Relaxed structures from a DFT study of hexafluoroacetylacetone (enol) adsorbed on fluorinated monoclinic HfO2(001), with 7.6 bridging F per nm²

They can include metastable forms and reference structures, such as a clean host or a free molecule. Learned potentials proposed many of the starting structures, and made any amorphous part.

A slab (C5F22H2Hf32O58), relaxed in r2SCAN+rVV10 with the first 28 atoms held:
119
Lattice="10.179 0 0 0 10.3684 0 0 0 31" pbc="T T F"
F 4.031 1.17 5
F 9.121 1.17 5
F 4.032 6.354 5
F 9.121 6.354 5
O 4.256 3.743 5.235
O 9.346 3.743 5.235
O 4.256 8.927 5.235
O 9.346 8.927 5.235
F 1.398 0.967 5.609
F 6.487 0.967 5.609
F 1.398 6.151 5.609
F 6.488 6.151 5.609
Hf 3.034 4.912 6.149
Hf 8.123 4.912 6.149
Hf 3.034 10.096 6.149
Hf 8.123 10.096 6.149
Hf 0.001 2.387 6.374
Hf 5.09 2.387 6.374
Hf 0.001 7.572 6.374
Hf 5.09 7.572 6.374
O 1.676 3.53 6.748
O 6.765 3.53 6.748
O 1.676 8.714 6.748
O 6.765 8.714 6.748
O 3.606 1.24 7.465
O 8.695 1.24 7.466
O 3.606 6.424 7.466
O 8.695 6.424 7.465
O 4.037 3.889 7.767
O 9.128 3.888 7.766
O 4.042 9.073 7.769
O 9.123 9.073 7.777
O 0.85 1.596 8.266
O 5.945 1.597 8.266
O 0.856 6.78 8.26
O 5.939 6.787 8.263
Hf 2.459 2.772 8.658
Hf 7.553 2.775 8.666
Hf 2.463 7.957 8.664
Hf 7.542 7.965 8.672
Hf 4.723 0.22 9.119
Hf 9.794 0.225 9.119
Hf 4.702 5.412 9.109
Hf 9.797 5.41 9.107
O 1.263 4.212 9.449
O 6.358 4.221 9.441
O 1.27 9.402 9.443
O 6.371 9.406 9.473
O 3.145 1.324 10.051
O 8.225 1.324 10.074
O 3.138 6.509 10.053
O 8.226 6.51 10.053
O 3.605 3.85 10.333
O 8.705 3.84 10.332
O 3.625 9.028 10.34
O 8.708 9.036 10.371
O 0.387 6.134 10.948
O 5.49 6.143 10.942
O 0.393 0.942 10.958
O 5.487 0.946 10.966
Hf 2.038 4.94 11.285
Hf 7.153 4.965 11.261
Hf 2.05 10.114 11.282
Hf 7.162 10.145 11.336
Hf 4.256 2.387 11.71
Hf 9.378 2.386 11.744
Hf 4.312 7.589 11.734
Hf 9.387 7.591 11.747
O 0.807 3.563 12.135
O 5.887 3.579 12.097
O 0.849 8.715 12.109
O 5.947 8.735 12.136
O 2.683 1.27 12.626
O 2.729 6.458 12.63
O 7.804 6.484 12.639
O 7.79 1.319 12.697
O 3.147 3.923 12.917
O 8.231 3.961 12.884
O 3.177 9.11 12.91
O 8.292 9.15 12.993
O 5.011 1.692 13.615
O 10.172 6.799 13.647
O 10.124 1.662 13.667
O 5.069 6.845 13.663
Hf 6.698 2.81 13.904
Hf 1.66 2.761 14.029
Hf 1.693 7.92 13.997
Hf 6.776 7.948 14.027
Hf 3.717 0.252 14.25
Hf 3.719 5.438 14.249
Hf 8.815 5.427 14.252
Hf 8.87 0.261 14.437
F 5.394 4.238 14.744
F 0.301 9.302 14.706
F 5.384 9.414 14.743
F 0.283 4.205 14.787
O 7.26 1.303 15.143
O 2.49 1.406 15.162
O 2.492 6.579 15.181
O 7.572 6.553 15.179
F 7.851 3.86 15.329
F 2.757 3.968 15.385
F 2.75 9.146 15.367
F 7.804 9.112 15.451
H 7.027 1.061 16.131
O 9.507 0.755 16.365
O 6.569 0.603 17.384
C 9.607 0.783 17.63
F 1.237 2.281 17.605
F 1.705 0.157 17.655
C 0.861 1.09 18.099
C 7.253 0.434 18.404
C 8.645 0.582 18.597
F 0.977 1.15 19.431
F 5.898 9.166 19.415
C 6.41 0.018 19.631
H 8.993 0.549 19.617
F 5.396 0.87 19.807
F 7.113 10.34 20.771

A slab (C5F22H2Hf32O58), relaxed in r2SCAN+rVV10 with the first 28 atoms held:
119
Lattice="10.179 0 0 0 10.3684 0 0 0 31" pbc="T T F"
F 4.031 1.17 5
F 9.121 1.17 5
F 4.032 6.354 5
F 9.121 6.354 5
O 4.256 3.743 5.235
O 9.346 3.743 5.235
O 4.256 8.927 5.235
O 9.346 8.927 5.235
F 1.398 0.967 5.609
F 6.487 0.967 5.609
F 1.398 6.151 5.609
F 6.488 6.151 5.609
Hf 3.034 4.912 6.149
Hf 8.123 4.912 6.149
Hf 3.034 10.096 6.149
Hf 8.123 10.096 6.149
Hf 0.001 2.387 6.374
Hf 5.09 2.387 6.374
Hf 0.001 7.572 6.374
Hf 5.09 7.572 6.374
O 1.676 3.53 6.748
O 6.765 3.53 6.748
O 1.676 8.714 6.748
O 6.765 8.714 6.748
O 3.606 1.24 7.465
O 8.695 1.24 7.466
O 3.606 6.424 7.466
O 8.695 6.424 7.465
O 4.039 3.887 7.76
O 9.127 3.888 7.765
O 4.042 9.076 7.769
O 9.127 9.075 7.774
O 0.848 1.605 8.273
O 5.936 1.604 8.275
O 0.848 6.789 8.272
O 5.94 6.789 8.263
Hf 2.466 2.769 8.66
Hf 7.553 2.772 8.662
Hf 2.461 7.964 8.662
Hf 7.545 7.967 8.67
Hf 4.72 0.219 9.13
Hf 9.8 0.223 9.117
Hf 4.709 5.405 9.1
Hf 9.788 5.41 9.109
O 1.264 4.21 9.441
O 6.363 4.221 9.437
O 1.29 9.431 9.433
O 6.377 9.42 9.455
O 3.136 6.501 10.043
O 3.129 1.323 10.089
O 8.229 1.32 10.059
O 8.224 6.513 10.052
O 3.614 3.835 10.317
O 8.698 3.834 10.335
O 3.624 9.025 10.334
O 8.72 9.037 10.355
O 5.485 6.126 10.937
O 0.381 0.925 10.989
O 5.465 0.925 10.99
O 0.372 6.102 10.956
Hf 7.14 4.94 11.275
Hf 2.051 4.952 11.25
Hf 2.053 10.124 11.293
Hf 7.174 10.146 11.332
Hf 4.268 2.393 11.742
Hf 9.334 2.373 11.743
Hf 4.322 7.587 11.71
Hf 9.391 7.598 11.732
O 0.926 8.627 12.026
O 0.803 3.558 12.134
O 5.877 3.565 12.103
O 5.965 8.712 12.092
O 7.754 1.33 12.638
O 2.74 6.464 12.609
O 7.81 6.474 12.626
O 2.65 1.279 12.748
O 3.133 3.939 12.864
O 8.229 3.953 12.9
O 3.221 9.138 12.91
O 8.305 9.151 12.972
O 5.073 6.846 13.633
O 4.983 1.69 13.675
O 10.073 1.726 13.692
O 10.16 6.832 13.653
Hf 1.579 2.816 13.936
Hf 6.742 2.755 13.993
Hf 1.707 7.875 13.965
Hf 6.803 7.927 13.976
Hf 3.757 5.42 14.211
Hf 8.8 5.436 14.249
Hf 3.77 0.197 14.279
Hf 8.822 0.279 14.521
F 0.464 9.431 14.477
F 0.323 4.28 14.749
F 5.423 9.412 14.657
F 5.406 4.235 14.768
O 7.356 1.363 15.173
O 2.509 6.519 15.156
O 7.535 6.538 15.164
O 2.33 1.29 15.29
F 2.788 3.875 15.273
F 7.904 3.907 15.365
F 2.858 9.056 15.368
F 7.784 9.069 15.418
O 9.659 0.474 16.395
F 4.433 0.706 16.536
F 10.035 7.842 16.625
C 2.16 1.356 16.733
O 1.386 2.472 17.005
H 0.475 2.157 17.119
F 4.093 2.777 17.12
C 0.338 10.118 17.082
C 1.61 0.095 17.311
C 3.598 1.573 17.281
C 10.011 8.786 17.614
H 2.253 9.819 17.887
F 8.759 8.864 18.054
F 3.736 1.217 18.543
F 0.597 8.31 18.604

A slab (C5F22H2Hf32O58), relaxed in r2SCAN+rVV10 with the first 28 atoms held:
119
Lattice="10.179 0 0 0 10.3684 0 0 0 31" pbc="T T F"
F 4.031 1.17 5
F 9.121 1.17 5
F 4.032 6.354 5
F 9.121 6.354 5
O 4.256 3.743 5.235
O 9.346 3.743 5.235
O 4.256 8.927 5.235
O 9.346 8.927 5.235
F 1.398 0.967 5.609
F 6.487 0.967 5.609
F 1.398 6.151 5.609
F 6.488 6.151 5.609
Hf 3.034 4.912 6.149
Hf 8.123 4.912 6.149
Hf 3.034 10.096 6.149
Hf 8.123 10.096 6.149
Hf 0.001 2.387 6.374
Hf 5.09 2.387 6.374
Hf 0.001 7.572 6.374
Hf 5.09 7.572 6.374
O 1.676 3.53 6.748
O 6.765 3.53 6.748
O 1.676 8.714 6.748
O 6.765 8.714 6.748
O 3.606 1.24 7.465
O 8.695 1.24 7.466
O 3.606 6.424 7.466
O 8.695 6.424 7.465
O 4.038 3.889 7.768
O 9.127 3.889 7.768
O 4.042 9.074 7.768
O 9.123 9.074 7.777
O 0.848 1.602 8.268
O 5.943 1.599 8.266
O 0.852 6.784 8.265
O 5.94 6.785 8.264
Hf 2.461 2.772 8.662
Hf 7.551 2.775 8.665
Hf 2.462 7.959 8.662
Hf 7.544 7.963 8.672
Hf 4.719 0.222 9.117
Hf 9.795 0.227 9.116
Hf 4.706 5.41 9.11
Hf 9.795 5.411 9.111
O 1.267 4.215 9.448
O 6.36 4.219 9.447
O 1.278 9.414 9.435
O 6.37 9.408 9.463
O 3.143 1.324 10.056
O 8.228 1.325 10.059
O 3.139 6.509 10.053
O 8.228 6.514 10.057
O 3.611 3.847 10.34
O 8.705 3.843 10.341
O 3.624 9.027 10.336
O 8.709 9.038 10.371
O 5.489 6.136 10.947
O 0.39 0.939 10.965
O 5.483 0.943 10.968
O 0.384 6.123 10.955
Hf 2.043 4.936 11.284
Hf 7.144 4.946 11.283
Hf 2.053 10.124 11.277
Hf 7.159 10.145 11.323
Hf 4.282 2.397 11.729
Hf 9.377 2.396 11.74
Hf 4.307 7.585 11.722
Hf 9.384 7.586 11.74
O 0.829 3.548 12.129
O 5.899 3.569 12.113
O 0.863 8.696 12.075
O 5.936 8.733 12.122
O 2.691 1.278 12.643
O 2.731 6.457 12.63
O 7.795 6.481 12.644
O 7.801 1.316 12.65
O 3.154 3.929 12.926
O 8.245 3.955 12.912
O 3.181 9.118 12.91
O 8.261 9.154 12.997
O 10.164 6.821 13.643
O 5.02 1.686 13.651
O 10.122 1.692 13.686
O 5.067 6.845 13.66
Hf 1.66 2.764 14.026
Hf 6.734 2.775 13.994
Hf 1.698 7.914 13.967
Hf 6.761 7.948 14.01
Hf 3.715 0.256 14.25
Hf 3.727 5.432 14.257
Hf 8.81 5.441 14.259
Hf 8.809 0.315 14.393
F 0.336 9.332 14.634
F 0.32 4.261 14.741
F 5.396 4.243 14.774
F 5.408 9.421 14.753
O 2.452 1.373 15.186
O 7.382 1.362 15.161
O 2.491 6.58 15.181
O 7.571 6.593 15.184
F 7.871 3.937 15.377
F 2.776 3.95 15.395
F 2.777 9.126 15.379
F 7.869 9.107 15.494
O 9.675 0.553 16.408
H 9.078 8.54 16.48
O 9.664 7.886 16.937
F 0.691 2.795 17.011
C 0.406 0.446 17.24
C 0.502 8.352 17.6
F 1.028 6.044 17.745
C 0.931 1.774 17.832
C 0.946 9.631 17.791
F 2.232 1.736 18.118
C 1.231 7.217 18.33
F 2.543 7.449 18.4
H 1.809 9.742 18.432
F 0.264 2.004 18.979
F 0.758 7.144 19.59

A slab (C5F22H2Hf32O58), relaxed in r2SCAN+rVV10 with the first 28 atoms held:
119
Lattice="10.179 0 0 0 10.3684 0 0 0 31" pbc="T T F"
F 4.031 1.17 5
F 9.121 1.17 5
F 4.032 6.354 5
F 9.121 6.354 5
O 4.256 3.743 5.235
O 9.346 3.743 5.235
O 4.256 8.927 5.235
O 9.346 8.927 5.235
F 1.398 0.967 5.609
F 6.487 0.967 5.609
F 1.398 6.151 5.609
F 6.488 6.151 5.609
Hf 3.034 4.912 6.149
Hf 8.123 4.912 6.149
Hf 3.034 10.096 6.149
Hf 8.123 10.096 6.149
Hf 0.001 2.387 6.374
Hf 5.09 2.387 6.374
Hf 0.001 7.572 6.374
Hf 5.09 7.572 6.374
O 1.676 3.53 6.748
O 6.765 3.53 6.748
O 1.676 8.714 6.748
O 6.765 8.714 6.748
O 3.606 1.24 7.465
O 8.695 1.24 7.466
O 3.606 6.424 7.466
O 8.695 6.424 7.465
O 4.038 3.891 7.774
O 9.131 3.892 7.769
O 4.038 9.072 7.765
O 9.129 9.072 7.76
O 0.85 1.605 8.263
O 5.937 1.605 8.272
O 0.846 6.789 8.276
O 5.937 6.79 8.274
Hf 2.455 2.783 8.67
Hf 7.55 2.78 8.662
Hf 2.463 7.957 8.662
Hf 7.555 7.953 8.661
Hf 4.699 0.226 9.109
Hf 9.799 0.221 9.1
Hf 4.711 5.408 9.117
Hf 9.809 5.403 9.13
O 6.38 4.248 9.433
O 1.274 9.405 9.436
O 6.354 9.395 9.44
O 1.287 4.236 9.455
O 8.225 1.317 10.043
O 3.135 1.329 10.052
O 3.14 6.505 10.059
O 8.218 6.508 10.089
O 8.713 3.842 10.334
O 3.608 9.018 10.335
O 8.704 9.02 10.317
O 3.63 3.853 10.355
O 0.395 0.942 10.937
O 5.461 0.917 10.956
O 0.375 6.109 10.99
O 5.47 6.109 10.99
Hf 7.14 10.136 11.25
Hf 7.142 4.941 11.293
Hf 2.084 4.962 11.332
Hf 2.05 10.125 11.275
Hf 4.302 2.414 11.732
Hf 9.412 2.404 11.709
Hf 4.244 7.558 11.743
Hf 9.358 7.578 11.742
O 6.017 3.441 12.025
O 0.876 3.528 12.092
O 0.788 8.749 12.103
O 5.894 8.742 12.133
O 2.721 1.291 12.626
O 7.829 1.28 12.609
O 2.664 6.515 12.638
O 7.739 6.464 12.748
O 8.311 3.955 12.911
O 3.14 9.137 12.899
O 8.223 9.124 12.864
O 3.216 3.968 12.971
O 10.162 1.663 13.633
O 5.07 1.65 13.653
O 4.984 6.912 13.692
O 10.072 6.875 13.676
Hf 6.668 8.001 13.936
Hf 1.713 2.744 13.975
Hf 6.797 2.691 13.964
Hf 1.653 7.94 13.993
Hf 8.847 0.236 14.212
Hf 3.71 0.253 14.249
Hf 8.859 5.383 14.279
F 5.556 4.251 14.471
Hf 3.733 5.463 14.52
F 0.334 4.229 14.658
F 5.414 9.467 14.748
F 0.318 9.42 14.768
O 7.599 1.335 15.156
O 2.444 1.354 15.163
O 2.268 6.548 15.174
O 7.419 6.475 15.291
F 7.878 9.06 15.274
F 2.694 3.885 15.418
F 7.948 3.872 15.368
F 2.817 9.091 15.365
O 4.57 5.654 16.395
F 9.523 5.899 16.537
F 4.952 2.656 16.61
C 7.247 6.54 16.732
O 6.469 7.655 17.003
C 5.43 4.929 17.079
H 5.558 7.337 17.114
F 9.175 7.968 17.13
C 6.701 5.278 17.308
C 8.683 6.761 17.284
C 4.927 3.594 17.605
H 7.348 4.632 17.879
F 3.675 3.667 18.046
F 8.82 6.401 18.545
F 5.694 3.114 18.591

A slab (C5F22H2Hf32O58), relaxed in r2SCAN+rVV10 with the first 28 atoms held:
119
Lattice="10.179 0 0 0 10.3684 0 0 0 31" pbc="T T F"
F 4.031 1.17 5
F 9.121 1.17 5
F 4.032 6.354 5
F 9.121 6.354 5
O 4.256 3.743 5.235
O 9.346 3.743 5.235
O 4.256 8.927 5.235
O 9.346 8.927 5.235
F 1.398 0.967 5.609
F 6.487 0.967 5.609
F 1.398 6.151 5.609
F 6.488 6.151 5.609
Hf 3.034 4.912 6.149
Hf 8.123 4.912 6.149
Hf 3.034 10.096 6.149
Hf 8.123 10.096 6.149
Hf 0.001 2.387 6.374
Hf 5.09 2.387 6.374
Hf 0.001 7.572 6.374
Hf 5.09 7.572 6.374
O 1.676 3.53 6.748
O 6.765 3.53 6.748
O 1.676 8.714 6.748
O 6.765 8.714 6.748
O 3.606 1.24 7.465
O 8.695 1.24 7.466
O 3.606 6.424 7.466
O 8.695 6.424 7.465
O 4.034 3.891 7.778
O 9.133 3.889 7.767
O 4.038 9.072 7.765
O 9.127 9.074 7.766
O 0.849 1.604 8.264
O 5.942 1.601 8.266
O 0.855 6.783 8.267
O 5.934 6.788 8.273
Hf 2.453 2.782 8.671
Hf 7.553 2.776 8.662
Hf 2.464 7.959 8.667
Hf 7.55 7.956 8.658
Hf 4.708 0.224 9.107
Hf 9.791 0.228 9.108
Hf 4.704 5.41 9.121
Hf 9.813 5.404 9.118
O 6.368 4.234 9.429
O 1.271 9.408 9.438
O 6.358 9.4 9.444
O 1.284 4.225 9.47
O 3.137 1.327 10.052
O 8.225 1.324 10.053
O 3.132 6.509 10.08
O 8.233 6.508 10.054
O 8.718 3.842 10.332
O 3.616 9.02 10.333
O 8.697 9.031 10.332
O 3.619 3.852 10.369
O 0.401 0.957 10.94
O 5.466 0.929 10.957
O 0.395 6.128 10.969
O 5.472 6.113 10.975
Hf 7.143 4.93 11.277
Hf 2.074 4.962 11.337
Hf 7.128 10.12 11.282
Hf 2.066 10.151 11.258
Hf 4.299 2.407 11.742
Hf 9.402 2.405 11.728
Hf 9.348 7.572 11.712
Hf 4.282 7.569 11.754
O 0.863 3.546 12.127
O 5.968 3.489 12.06
O 5.902 8.732 12.127
O 0.799 8.765 12.093
O 2.713 1.3 12.639
O 7.822 1.272 12.627
O 7.77 6.459 12.631
O 2.685 6.499 12.712
O 8.274 3.933 12.899
O 3.144 9.149 12.883
O 8.237 9.108 12.915
O 3.207 3.97 12.993
O 10.107 6.878 13.623
O 5.077 1.636 13.654
O 10.156 1.666 13.661
O 5.016 6.871 13.692
Hf 1.611 8.006 13.905
Hf 6.797 2.725 13.979
Hf 1.685 2.766 14.02
Hf 6.748 7.946 14.027
Hf 8.812 0.252 14.248
Hf 8.801 5.442 14.248
Hf 3.725 0.254 14.253
Hf 3.78 5.444 14.45
F 5.457 4.197 14.567
F 0.303 4.245 14.731
F 0.308 9.431 14.744
F 5.383 9.408 14.775
O 2.48 1.378 15.178
O 7.581 1.386 15.177
O 2.208 6.54 15.193
O 7.566 6.587 15.172
F 2.762 9.065 15.327
F 2.711 3.93 15.45
F 7.87 3.943 15.353
F 7.853 9.145 15.383
H 2.242 6.738 16.2
O 4.424 5.805 16.403
F 5.574 3.385 17.142
F 6.858 5.069 17.639
C 4.531 5.452 17.625
O 2.073 7.154 17.6
C 5.691 4.485 17.913
C 2.666 6.75 18.605
C 3.778 5.875 18.693
F 5.723 4.074 19.185
H 4.068 5.537 19.674
F 0.776 7.293 19.931
C 2.109 7.314 19.934
F 2.509 8.588 20.067
F 2.533 6.636 21.01

A slab (C5F22H2Hf32O58), relaxed in r2SCAN+rVV10 with the first 28 atoms held:
119
Lattice="10.179 0 0 0 10.3684 0 0 0 31" pbc="T T F"
F 4.031 1.17 5
F 9.121 1.17 5
F 4.032 6.354 5
F 9.121 6.354 5
O 4.256 3.743 5.235
O 9.346 3.743 5.235
O 4.256 8.927 5.235
O 9.346 8.927 5.235
F 1.398 0.967 5.609
F 6.487 0.967 5.609
F 1.398 6.151 5.609
F 6.488 6.151 5.609
Hf 3.034 4.912 6.149
Hf 8.123 4.912 6.149
Hf 3.034 10.096 6.149
Hf 8.123 10.096 6.149
Hf 0.001 2.387 6.374
Hf 5.09 2.387 6.374
Hf 0.001 7.572 6.374
Hf 5.09 7.572 6.374
O 1.676 3.53 6.748
O 6.765 3.53 6.748
O 1.676 8.714 6.748
O 6.765 8.714 6.748
O 3.606 1.24 7.465
O 8.695 1.24 7.466
O 3.606 6.424 7.466
O 8.695 6.424 7.465
O 4.033 3.889 7.777
O 9.131 3.889 7.77
O 4.039 9.072 7.765
O 9.127 9.074 7.767
O 0.85 1.602 8.263
O 5.945 1.595 8.26
O 0.855 6.781 8.266
O 5.939 6.78 8.266
Hf 2.453 2.781 8.672
Hf 7.552 2.773 8.663
Hf 2.463 7.959 8.666
Hf 7.549 7.956 8.659
Hf 4.708 0.226 9.107
Hf 9.791 0.228 9.109
Hf 4.705 5.409 9.119
Hf 9.812 5.404 9.119
O 6.359 4.218 9.443
O 1.269 9.405 9.44
O 6.352 9.396 9.449
O 1.282 4.222 9.473
O 3.136 1.326 10.052
O 8.227 1.325 10.053
O 3.135 6.508 10.073
O 8.234 6.508 10.052
O 8.715 3.843 10.339
O 3.616 9.024 10.332
O 8.694 9.034 10.333
O 3.618 3.852 10.371
O 5.477 0.949 10.948
O 0.4 0.958 10.942
O 0.397 6.13 10.967
O 5.482 6.126 10.959
Hf 7.14 4.93 11.282
Hf 2.073 4.96 11.336
Hf 2.063 10.148 11.261
Hf 7.127 10.123 11.285
Hf 4.297 2.406 11.747
Hf 9.401 2.404 11.734
Hf 4.288 7.57 11.744
Hf 9.345 7.571 11.711
O 0.858 3.549 12.135
O 5.939 3.529 12.108
O 5.897 8.746 12.135
O 0.797 8.762 12.097
O 2.714 1.299 12.639
O 7.818 1.274 12.629
O 7.772 6.455 12.627
O 2.7 6.503 12.696
O 8.267 3.926 12.909
O 3.142 9.144 12.884
O 8.236 9.106 12.917
O 3.202 3.965 12.993
O 5.082 1.615 13.647
O 10.1 6.876 13.617
O 10.158 1.66 13.664
O 5.034 6.846 13.668
Hf 1.608 7.993 13.905
Hf 6.783 2.733 13.996
Hf 1.686 2.763 14.027
Hf 6.749 7.944 14.029
Hf 8.809 0.253 14.249
Hf 3.726 0.242 14.252
Hf 8.806 5.436 14.251
Hf 3.78 5.443 14.436
F 5.393 4.117 14.705
F 0.296 4.23 14.741
F 0.305 9.422 14.743
F 5.373 9.388 14.786
O 2.172 6.487 15.142
O 2.483 1.367 15.179
O 7.579 1.391 15.181
O 7.575 6.587 15.164
F 2.761 9.043 15.329
F 7.845 3.956 15.365
F 7.848 9.149 15.385
F 2.716 3.926 15.452
H 1.938 6.242 16.129
O 4.415 5.93 16.367
O 1.473 5.768 17.375
F 6.783 5.224 17.633
C 4.515 5.878 17.632
F 6.343 7.352 17.687
C 5.949 6.145 18.121
C 2.154 5.52 18.381
C 3.548 5.626 18.583
F 0.627 3.956 19.261
F 6.059 6.137 19.455
C 1.297 5.069 19.587
H 3.894 5.523 19.599
F 0.406 6.018 19.895
F 2.018 4.808 20.685

A slab (C5F22H2Hf32O58), relaxed in r2SCAN+rVV10 with the first 28 atoms held:
119
Lattice="10.179 0 0 0 10.3684 0 0 0 31" pbc="T T F"
F 4.031 1.17 5
F 9.121 1.17 5
F 4.032 6.354 5
F 9.121 6.354 5
O 4.256 3.743 5.235
O 9.346 3.743 5.235
O 4.256 8.927 5.235
O 9.346 8.927 5.235
F 1.398 0.967 5.609
F 6.487 0.967 5.609
F 1.398 6.151 5.609
F 6.488 6.151 5.609
Hf 3.034 4.912 6.149
Hf 8.123 4.912 6.149
Hf 3.034 10.096 6.149
Hf 8.123 10.096 6.149
Hf 0.001 2.387 6.374
Hf 5.09 2.387 6.374
Hf 0.001 7.572 6.374
Hf 5.09 7.572 6.374
O 1.676 3.53 6.748
O 6.765 3.53 6.748
O 1.676 8.714 6.748
O 6.765 8.714 6.748
O 3.606 1.24 7.465
O 8.695 1.24 7.466
O 3.606 6.424 7.466
O 8.695 6.424 7.465
O 4.036 3.888 7.77
O 9.133 3.892 7.768
O 4.04 9.076 7.766
O 9.129 9.073 7.765
O 0.849 1.604 8.265
O 5.932 1.616 8.285
O 0.849 6.787 8.273
O 5.933 6.797 8.278
Hf 2.455 2.779 8.669
Hf 7.557 2.777 8.663
Hf 2.464 7.959 8.662
Hf 7.551 7.96 8.662
Hf 4.704 0.225 9.115
Hf 9.798 0.221 9.108
Hf 4.708 5.402 9.109
Hf 9.806 5.407 9.125
O 6.382 4.244 9.422
O 1.278 9.407 9.44
O 6.373 9.425 9.428
O 1.281 4.232 9.457
O 3.138 1.33 10.053
O 8.229 1.32 10.056
O 3.137 6.507 10.058
O 8.22 6.514 10.076
O 8.714 3.841 10.333
O 3.621 3.853 10.349
O 3.619 9.018 10.329
O 8.711 9.028 10.335
O 0.405 0.943 10.944
O 5.444 0.891 11.004
O 0.375 6.121 10.984
O 5.458 6.074 10.972
Hf 7.146 4.946 11.274
Hf 2.072 4.965 11.32
Hf 2.066 10.126 11.276
Hf 7.131 10.11 11.283
Hf 4.302 2.428 11.736
Hf 9.396 2.384 11.712
Hf 4.279 7.555 11.723
Hf 9.358 7.592 11.742
O 6.003 3.473 12.042
O 5.986 8.604 12.041
O 0.841 3.555 12.111
O 0.817 8.74 12.101
O 2.715 1.302 12.63
O 7.806 1.27 12.63
O 7.785 6.444 12.711
O 2.693 6.502 12.653
O 8.3 3.919 12.906
O 8.236 9.115 12.916
O 3.178 9.152 12.899
O 3.195 3.978 12.951
O 10.145 1.67 13.636
O 4.996 1.796 13.698
O 5.022 6.874 13.659
O 10.113 6.871 13.675
Hf 1.694 2.748 13.977
Hf 6.781 2.725 13.982
Hf 1.68 7.955 13.979
Hf 6.672 7.991 14.025
Hf 8.831 0.245 14.245
Hf 8.892 5.364 14.198
Hf 3.715 0.304 14.256
F 5.64 9.757 14.258
Hf 3.73 5.462 14.44
F 5.539 4.277 14.587
F 0.331 4.226 14.733
F 0.376 9.453 14.739
O 2.387 1.351 15.162
O 7.594 1.389 15.178
O 2.307 6.56 15.172
O 7.596 6.49 15.274
F 2.731 3.883 15.399
F 7.912 3.964 15.389
F 2.913 9.082 15.354
F 7.988 9.07 15.366
H 7.024 6.124 15.959
O 5.671 8.007 16.024
O 4.504 5.652 16.443
F 4.739 0.344 16.51
C 5.059 8.368 17.044
C 4.069 6.214 17.487
C 5.235 9.844 17.474
F 6.515 10.142 17.621
F 1.961 5.234 17.916
C 4.288 7.532 17.86
C 3.207 5.322 18.399
F 3.718 4.092 18.468
F 4.587 10.144 18.592
H 3.851 7.913 18.768
F 3.127 5.812 19.648
